Relaxed structures: P63/mmc Lu(0001) on Pm-3n Mo3Si(111)

4 cells of Lu(0001) on 1 of Mo3Si(111), with [1-210] along [10-1]; the film is strained by −1.3% and −1.3% in the plane and +0.9% along its normal. The learned potential PET-MAD placed the film on the substrate, for up to three pairs of terminations. DFT then relaxed up to 6 Å on each side of the interface, with the rest of the substrate held and the rest of the film rigid, and the same atoms of each slab alone.

The interface (Lu20Mo27Si9), relaxed in r2SCAN+rVV10:
56
Lattice="6.9077 0 0 -3.4538 5.9822 0 0 0 38.4" pbc="T T F"
Mo 4.062 0.453 7.198
Mo 1.827 2.23 7.198
Mo 4.481 3.285 7.199
Si 0.001 3.985 7.736
Mo 1.728 0.102 8.399
Mo 5.956 1.443 8.4
Mo 2.683 4.436 8.401
Si 3.456 1.995 9.24
Mo 0.835 2.492 9.812
Mo -1.711 4.013 9.815
Mo 0.878 5.458 9.811
Si 0.002 0.001 10.502
Mo 2.586 0.483 11.226
Mo 5.198 1.996 11.226
Mo 2.58 3.501 11.226
Si 0.002 3.99 11.937
Mo 5.181 0 12.63
Mo 0.864 1.496 12.63
Mo -2.59 4.487 12.63
Si 3.454 1.994 13.335
Mo -0.863 2.493 14.031
Mo 1.728 3.991 14.033
Mo -0.862 5.482 14.029
Si 0.001 0 14.774
Mo 4.297 0.508 15.444
Mo 1.746 2.006 15.443
Mo 4.317 3.467 15.444
Si -0.001 3.987 16.123
Mo -0.879 1.544 16.829
Mo 2.557 4.445 16.83
Mo -1.674 5.974 16.83
Si 3.456 1.994 17.732
Mo 0.911 2.577 18.203
Mo -1.676 3.905 18.206
Mo 0.764 5.479 18.204
Si 0.002 -0.001 18.614
Lu 1.985 0.771 20.271
Lu 5.249 1.334 20.269
Lu 3.128 3.879 20.272
Lu 0 3.988 20.69
Lu -0.004 0.008 23.131
Lu 3.518 0.036 23.284
Lu 1.717 2.922 23.286
Lu 5.113 3.038 23.281
Lu 1.731 0.997 25.988
Lu 5.185 0.997 25.988
Lu 0.004 3.988 25.988
Lu 3.458 3.988 25.988
Lu 1.728 2.987 28.727
Lu 5.182 2.987 28.727
Lu 0.001 5.978 28.727
Lu 3.455 5.978 28.727
Lu 1.739 0.986 31.373
Lu 5.193 0.986 31.373
Lu 0.012 3.977 31.373
Lu 3.466 3.977 31.373

The strained slab of P63/mmc Lu(0001) alone (Lu20), relaxed in r2SCAN+rVV10:
20
Lattice="6.9077 0 0 -3.4538 5.9822 0 0 0 24" pbc="T T F"
Lu 1.721 1.003 6.501
Lu 5.173 1.003 6.501
Lu -0.007 3.994 6.512
Lu 3.448 3.993 6.501
Lu 3.448 0.005 9.24
Lu 6.902 0.005 9.235
Lu 1.721 2.996 9.239
Lu 5.174 2.996 9.24
Lu 1.718 1.006 12.002
Lu 5.172 1.006 12.002
Lu -0.009 3.997 12.002
Lu 3.445 3.997 12.002
Lu 3.442 0.005 14.741
Lu 6.896 0.005 14.741
Lu 1.716 2.996 14.741
Lu 5.169 2.996 14.741
Lu 1.726 0.995 17.387
Lu 5.18 0.995 17.387
Lu -0.001 3.986 17.387
Lu 3.453 3.986 17.387

The interface (Lu20Mo27Si9), relaxed in r2SCAN+rVV10:
56
Lattice="6.9077 0 0 -3.4538 5.9822 0 0 0 38.4" pbc="T T F"
Si 3.453 5.977 6.949
Mo 4.218 0.443 7.578
Mo 1.747 2.107 7.583
Mo 4.412 3.428 7.578
Si 0 3.987 8.235
Mo 1.75 0.071 8.848
Mo 5.972 1.476 8.847
Mo 2.645 4.432 8.851
Si 3.458 1.994 9.616
Mo 0.853 2.493 10.291
Mo -1.719 3.996 10.294
Mo 0.869 5.473 10.292
Si 0.002 0.001 10.974
Mo 2.591 0.489 11.685
Mo 5.19 1.998 11.685
Mo 2.582 3.493 11.686
Si 0 3.988 12.392
Mo 5.181 0 13.097
Mo 0.864 1.496 13.097
Mo -2.59 4.487 13.097
Si 3.454 1.994 13.78
Mo -0.873 2.484 14.493
Mo 1.74 3.985 14.492
Mo -0.867 5.495 14.494
Si 0.002 0 15.212
Mo 4.324 0.529 15.915
Mo 1.751 1.97 15.914
Mo 4.287 3.48 15.913
Si 0.003 3.989 16.487
Mo -0.8 1.481 17.32
Mo 2.569 4.546 17.32
Mo -1.768 5.936 17.327
Si 3.451 1.998 18.115
Mo 0.967 2.712 18.595
Mo -1.59 3.786 18.594
Mo 0.625 5.476 18.597
Lu 1.914 0.724 20.414
Lu 5.331 1.312 20.415
Lu 3.115 3.979 20.407
Lu 0.004 4.003 21.052
Lu -0.007 0.018 23.372
Lu 3.51 0.066 23.471
Lu 1.733 2.929 23.47
Lu 5.099 3.039 23.464
Lu 1.728 1.01 26.157
Lu 5.182 1.01 26.157
Lu 0.001 4.001 26.157
Lu 3.455 4.001 26.157
Lu -0.002 0.009 28.896
Lu 3.452 0.009 28.896
Lu -1.729 3 28.896
Lu 1.725 3 28.896
Lu 1.736 1 31.543
Lu 5.19 1 31.543
Lu 0.009 3.991 31.543
Lu 3.463 3.991 31.543
